Relaxed surfaces of ZrSb2 (Pnma)

Miller indices refer to the conventional cell with roughly a = 7.4 Å, b = 4.0 Å, c = 9.6 Å. A slab's termination, or an adsorbate's site, needn't be the most stable one. Unless it was free, the lattice is the bulk crystal's, which may come from another functional.

A (101) slab (16 Sb and 8 Zr atoms), relaxed in RPBE:
24
Lattice="4.0622 0 0 0 12.3426 0 0 0 26.0019" pbc="T T F"
Sb 1.016 2.503 7.502
Zr 3.047 0.468 7.879
Sb 3.047 9.444 8.34
Sb 1.016 5.996 8.698
Zr 3.047 3.742 9.464
Sb 1.016 11.363 9.525
Zr 1.016 8.683 10.643
Sb 3.047 1.01 10.687
Sb 3.047 6.425 10.897
Sb 1.016 3.229 11.689
Sb 3.047 9.916 12.611
Zr 1.016 12.232 12.587
Zr 3.047 4.727 13.415
Sb 1.016 7.043 13.391
Sb 3.047 1.387 14.313
Sb 1.016 10.534 15.105
Sb 1.016 3.607 15.315
Zr 3.047 8.276 15.359
Zr 1.016 0.874 16.538
Sb 3.047 5.596 16.477
Sb 3.047 10.963 17.304
Sb 1.016 7.515 17.662
Zr 1.016 4.149 18.123
Sb 3.047 2.114 18.5

A (101) slab with H added as an adsorbate (1 H, 32 Sb and 16 Zr atoms), relaxed in RPBE with the first 32 atoms held:
49
Lattice="8.1244 0 0 0 12.3426 0 0 0 26.0019" pbc="T T F"
Sb 1.016 2.503 6.252
Sb 5.078 2.503 6.252
Zr 3.047 0.468 6.629
Zr 7.109 0.468 6.629
Sb 3.047 9.444 7.09
Sb 7.109 9.444 7.09
Sb 1.016 5.996 7.448
Sb 5.078 5.996 7.448
Zr 3.047 3.742 8.214
Zr 7.109 3.742 8.214
Sb 1.016 11.363 8.275
Sb 5.078 11.363 8.275
Sb 3.047 1.01 9.437
Sb 7.109 1.01 9.437
Zr 1.016 8.683 9.393
Zr 5.078 8.683 9.393
Sb 3.047 6.425 9.647
Sb 7.109 6.425 9.647
Sb 1.016 3.229 10.439
Sb 5.078 3.229 10.439
Zr 1.016 12.232 11.337
Zr 5.078 12.232 11.337
Sb 3.047 9.916 11.361
Sb 7.109 9.916 11.361
Sb 1.016 7.043 12.141
Sb 5.078 7.043 12.141
Zr 3.047 4.727 12.165
Zr 7.109 4.727 12.165
Sb 3.047 1.387 13.063
Sb 7.109 1.387 13.063
Sb 1.016 10.534 13.855
Sb 5.078 10.534 13.855
Sb 1.007 3.619 14.106
Sb 5.087 3.619 14.106
Zr 7.109 8.248 14.118
Zr 3.047 8.295 14.082
Sb 3.047 5.608 15.11
Zr 0.977 0.873 15.281
Zr 5.116 0.873 15.281
Sb 7.109 5.57 15.327
Sb 3.047 10.954 16.042
Sb 7.109 10.937 16.05
Sb 1.057 7.538 16.373
Sb 5.036 7.538 16.373
Zr 1.283 4.22 16.975
Zr 4.81 4.22 16.975
Sb 3.047 1.945 17.168
Sb 7.109 2.243 17.218
H 3.047 4.81 17.924

A (101) slab with CH3 added as an adsorbate (1 C, 3 H, 32 Sb and 16 Zr atoms), relaxed in RPBE with the first 32 atoms held:
52
Lattice="8.1244 0 0 0 12.3426 0 0 0 26.0019" pbc="T T F"
Sb 1.016 2.503 6.252
Sb 5.078 2.503 6.252
Zr 3.047 0.468 6.629
Zr 7.109 0.468 6.629
Sb 3.047 9.444 7.09
Sb 7.109 9.444 7.09
Sb 1.016 5.996 7.448
Sb 5.078 5.996 7.448
Zr 3.047 3.742 8.214
Zr 7.109 3.742 8.214
Sb 1.016 11.363 8.275
Sb 5.078 11.363 8.275
Sb 3.047 1.01 9.437
Sb 7.109 1.01 9.437
Zr 1.016 8.683 9.393
Zr 5.078 8.683 9.393
Sb 3.047 6.425 9.647
Sb 7.109 6.425 9.647
Sb 1.016 3.229 10.439
Sb 5.078 3.229 10.439
Zr 1.016 12.232 11.337
Zr 5.078 12.232 11.337
Sb 3.047 9.916 11.361
Sb 7.109 9.916 11.361
Sb 1.016 7.043 12.141
Sb 5.078 7.043 12.141
Zr 3.047 4.727 12.165
Zr 7.109 4.727 12.165
Sb 3.047 1.387 13.063
Sb 7.109 1.387 13.063
Sb 1.016 10.534 13.855
Sb 5.078 10.534 13.855
Sb 1.013 3.612 14.085
Sb 5.077 3.626 14.083
Zr 3.044 8.266 14.098
Zr 7.112 8.266 14.099
Zr 1.017 0.869 15.286
Zr 5.077 0.871 15.268
Sb 2.99 5.591 15.271
Sb 7.167 5.591 15.273
Sb 3.049 10.944 16.055
Sb 7.106 10.945 16.054
Sb 5.077 7.502 16.386
Sb 1.016 7.655 16.351
Zr 5.079 4.131 16.893
Zr 1.015 4.171 17.123
Sb 3.065 2.074 17.222
Sb 7.091 2.071 17.208
C 0.885 5.04 19.206
H 1.781 5.645 19.436
H 0.017 5.688 19.407
H 0.856 4.205 19.929

A (101) slab with CH3 added as an adsorbate (1 C, 3 H, 32 Sb and 16 Zr atoms), relaxed in RPBE with the first 32 atoms held:
52
Lattice="8.1244 0 0 0 12.3426 0 0 0 26.0019" pbc="T T F"
Sb 1.016 2.503 6.252
Sb 5.078 2.503 6.252
Zr 3.047 0.468 6.629
Zr 7.109 0.468 6.629
Sb 3.047 9.444 7.09
Sb 7.109 9.444 7.09
Sb 1.016 5.996 7.448
Sb 5.078 5.996 7.448
Zr 3.047 3.742 8.214
Zr 7.109 3.742 8.214
Sb 1.016 11.363 8.275
Sb 5.078 11.363 8.275
Sb 3.047 1.01 9.437
Sb 7.109 1.01 9.437
Zr 1.016 8.683 9.393
Zr 5.078 8.683 9.393
Sb 3.047 6.425 9.647
Sb 7.109 6.425 9.647
Sb 1.016 3.229 10.439
Sb 5.078 3.229 10.439
Zr 1.016 12.232 11.337
Zr 5.078 12.232 11.337
Sb 3.047 9.916 11.361
Sb 7.109 9.916 11.361
Sb 1.016 7.043 12.141
Sb 5.078 7.043 12.141
Zr 3.047 4.727 12.165
Zr 7.109 4.727 12.165
Sb 3.047 1.387 13.063
Sb 7.109 1.387 13.063
Sb 1.016 10.534 13.855
Sb 5.078 10.534 13.855
Sb 1.007 3.622 14.106
Sb 5.086 3.622 14.106
Zr 7.109 8.244 14.111
Zr 3.047 8.291 14.079
Sb 3.047 5.608 15.132
Zr 0.975 0.872 15.278
Zr 5.118 0.872 15.278
Sb 7.109 5.559 15.336
Sb 3.047 10.945 16.041
Sb 7.109 10.942 16.056
Sb 1.04 7.56 16.36
Sb 5.053 7.561 16.36
Zr 1.299 4.202 17.003
Zr 4.795 4.202 17.004
Sb 3.047 1.913 17.163
Sb 7.109 2.25 17.229
C 3.047 5.005 18.657
H 3.051 6.097 18.766
H 2.197 4.621 19.269
H 3.893 4.615 19.272
